Relaxed crystal structures

Pb(OH)3 (R3), relaxed in r2SCAN+rVV10:
{"group": "R3", "cell": {"a": 5.93, "c": 14.626}, "sites": [["Pb", "3a", 0, 0, 0], ["Pb", "3a", 0, 0, 0.5068], ["O", "9b", 0.3105, 0.3141, 0.0779], ["O", "9b", 0.6825, 0.7481, 0.9087], ["H", "9b", 0.341, 0.2261, 0.1292], ["H", "9b", 0.5354, 0.6388, 0.9476]]}

PbCuO(OH)5 (P1), relaxed in r2SCAN+rVV10:
{"group": "P1", "cell": {"a": 5.824, "b": 5.805, "c": 5.562, "alpha": 55.64, "beta": 56.16, "gamma": 49.2}, "sites": [["Pb", "1a", 0, 0, 0], ["Cu", "1a", 0.5088, 0.4866, 0.518], ["O", "1a", 0.7429, 0.4536, 0.1227], ["O", "1a", 0.2641, 0.5366, 0.903], ["O", "1a", 0.1276, 0.7519, 0.4269], ["O", "1a", 0.8862, 0.229, 0.5901], ["O", "1a", 0.412, 0.0431, 0.7544], ["O", "1a", 0.5784, 0.9784, 0.2498], ["H", "1a", 0.9246, 0.4734, 0.0651], ["H", "1a", 0.3711, 0.3253, 1.0555], ["H", "1a", 0.0253, 0.9392, 0.4929], ["H", "1a", 0.5599, -0.1592, 0.8685], ["H", "1a", 0.5152, -0.0024, 0.4491]]}

Pb(OH)2·H2O (P21), relaxed in r2SCAN+rVV10:
{"group": "P2_1", "cell": {"a": 3.818, "b": 5.865, "c": 7.314, "beta": 98.14}, "sites": [["Pb", "2a", 0.8105, 0, 0.1715], ["O", "2a", 0.8209, 0.3756, 0.0497], ["O", "2a", 0.29, 0.1553, 0.3853], ["O", "2a", 0.1407, 0.6307, 0.3631], ["H", "2a", 0.9152, 0.4654, 0.1577], ["H", "2a", 0.2665, 0.3189, 0.3639], ["H", "2a", -0.0372, 0.6341, 0.4522], ["H", "2a", 0.3698, 0.6501, 0.4475]]}

Pb(OH)2 (P21), relaxed in r2SCAN+rVV10:
{"group": "P2_1", "cell": {"a": 3.819, "b": 5.472, "c": 5.773, "beta": 101.65}, "sites": [["Pb", "2a", 0.838, 0, 0.2028], ["O", "2a", 0.7637, 0.4075, 0.1073], ["O", "2a", 0.5909, 0.6155, 0.5376], ["H", "2a", 0.7226, 0.4891, 0.2504], ["H", "2a", 0.5587, 0.7914, 0.5439]]}

Pb(OH)3 (P3), relaxed in r2SCAN+rVV10:
{"group": "P3", "cell": {"a": 6.026, "c": 4.697}, "sites": [["Pb", "1a", 0, 0, 0], ["Pb", "1b", "1/3", "2/3", 0.4356], ["O", "3d", 0.3298, 0.2771, 0.2394], ["O", "3d", 0.3009, -0.0109, 0.7451], ["H", "3d", 0.3491, 0.1903, 0.4059], ["H", "3d", 0.4444, 0.0681, 0.8774]]}

Pb(OH)3 (P1), relaxed in r2SCAN:
{"group": "P1", "cell": {"a": 6.165, "b": 5.394, "c": 5.492, "alpha": 85.98, "beta": 97.36, "gamma": 126.41}, "sites": [["Pb", "1a", 0, 0, 0], ["Pb", "1a", 0.4085, 0.7634, 0.4944], ["O", "1a", 0.291, 0.3165, 0.304], ["O", "1a", 0.6913, 0.0189, 0.129], ["O", "1a", 0.9532, 0.6375, 0.25], ["O", "1a", 0.3243, 1.0652, 0.8308], ["O", "1a", 0.0602, 0.3573, 0.7403], ["O", "1a", 0.7218, 0.6577, 0.7152], ["H", "1a", 0.2452, 0.1836, 0.4462], ["H", "1a", 0.7919, 0.237, 0.1778], ["H", "1a", 0.8481, 0.6176, 0.3783], ["H", "1a", 0.4357, 0.0276, 0.9492], ["H", "1a", 0.967, 0.4394, 0.7846], ["H", "1a", 0.588, 0.4534, 0.7837]]}

PbCu(OH)4 (P1), relaxed in r2SCAN:
{"group": "P1", "cell": {"a": 5.42, "b": 5.246, "c": 4.646, "alpha": 58.54, "beta": 101.77, "gamma": 90.05}, "sites": [["Cu", "1a", 0, 0, 0], ["Pb", "1a", 0.4406, 0.5673, 0.7426], ["O", "1a", 0.1812, 0.2683, 0.1155], ["O", "1a", 0.7072, 0.0898, 0.123], ["O", "1a", 0.8173, 0.7421, 0.8752], ["O", "1a", 0.288, 0.9247, 0.8527], ["H", "1a", 0.2164, 0.1852, 0.3655], ["H", "1a", 0.7573, 1.0135, 0.371], ["H", "1a", 0.9466, 0.5719, 0.9564], ["H", "1a", 0.4431, 0.9631, 0.9697]]}

PbCu(OH)4·H2O (P1), relaxed in r2SCAN:
{"group": "P1", "cell": {"a": 5.245, "b": 5.39, "c": 5.947, "alpha": 66.85, "beta": 82.97, "gamma": 93.09}, "sites": [["Cu", "1a", 0, 0, 0], ["Pb", "1a", 0.5453, 0.5709, 0.7808], ["O", "1a", 0.1784, 0.3103, 0.0304], ["O", "1a", 0.6755, 0.138, 0.0357], ["O", "1a", 0.8187, 0.6587, 1.0351], ["O", "1a", 0.3208, 0.8981, 0.8852], ["O", "1a", 0.4336, 0.2698, 0.4211], ["H", "1a", 0.3011, 0.267, 0.3189], ["H", "1a", 0.6299, 1.1424, 0.1975], ["H", "1a", 0.7079, 0.5771, 1.1949], ["H", "1a", 0.4518, 0.9701, 0.9578], ["H", "1a", 1.0491, 0.436, 1.0342], ["H", "1a", 0.3752, 0.1294, 0.5914]]}

Pb(OH)2 (Cc), relaxed in r2SCAN+rVV10:
{"group": "Cc", "cell": {"a": 8.17, "b": 5.579, "c": 5.69, "beta": 115.61}, "sites": [["Pb", "4a", 0.867, 0.7895, 0.957], ["O", "4a", 0.057, 0.0942, 0.2617], ["O", "4a", 0.932, 0.5921, 0.3506], ["H", "4a", 0.184, 0.1232, 0.301], ["H", "4a", 0.9831, 0.7001, 0.5032]]}

Pb(OH)3 (P1), relaxed in r2SCAN:
{"group": "P1", "cell": {"a": 5.203, "b": 5.541, "c": 5.973, "alpha": 71.18, "beta": 71.45, "gamma": 65.67}, "sites": [["Pb", "1a", 0, 0, 0], ["Pb", "1a", 0.5138, 0.4821, 0.5156], ["O", "1a", 0.0831, 0.3692, 0.7875], ["O", "1a", 0.1884, 0.9512, 0.297], ["O", "1a", 0.4171, 0.7385, 0.8274], ["O", "1a", 0.5669, 0.2435, 0.1715], ["O", "1a", 0.7988, 0.0181, 0.722], ["O", "1a", 0.9164, 0.6236, 0.1896], ["H", "1a", 0.3187, 0.0567, 0.2403], ["H", "1a", 0.526, 0.4129, 0.0462], ["H", "1a", 0.561, 0.8262, 0.7906], ["H", "1a", 0.0944, 0.4935, 0.236], ["H", "1a", 0.9523, -0.0197, 0.5764], ["H", "1a", 0.0014, 0.4874, 0.9028]]}

PbCu(OH)4 (Pc), relaxed in r2SCAN+rVV10:
{"group": "Pc", "cell": {"a": 5.406, "b": 5.238, "c": 7.86, "beta": 67.36}, "sites": [["Cu", "2a", 0, -0.059, 0], ["Pb", "2a", 0.5573, 0.39, 0.8539], ["O", "2a", 0.1284, 0.2619, 0.0539], ["O", "2a", 0.6492, 0.0894, 0.0555], ["O", "2a", 0.8842, 0.6241, 0.9236], ["O", "2a", 0.3502, 0.7915, 0.9347], ["H", "2a", 0.057, 0.3053, 0.1861], ["H", "2a", 0.5493, 0.1291, 0.1861], ["H", "2a", 0.9768, 0.4892, 0.9645], ["H", "2a", 0.4536, 0.8906, 0.9923]]}
